Relaxed surfaces of Li4OI2 (I4/mmm)

Miller indices refer to the conventional cell with roughly a = 4.1 Å, c = 15.4 Å. A slab's termination, or an adsorbate's site, needn't be the most stable one. Unless it was free, the lattice is the bulk crystal's, which may come from another functional.

A (001) slab (4 I, 8 Li and 2 O atoms), relaxed in r2SCAN+rVV10:
14
Lattice="4.0729 0 0 0 4.0729 0 0 0 26.6052" pbc="T T F"
I 0 0 7.096
Li 2.036 2.036 7.611
Li 2.036 0 9.441
Li 0 2.036 9.441
O 2.036 2.036 9.448
Li 2.036 2.036 11.296
I 0 0 11.748
I 2.036 2.036 14.857
Li 0 0 15.309
O 0 0 17.158
Li 2.036 0 17.164
Li 0 2.036 17.164
Li 0 0 18.995
I 2.036 2.036 19.509
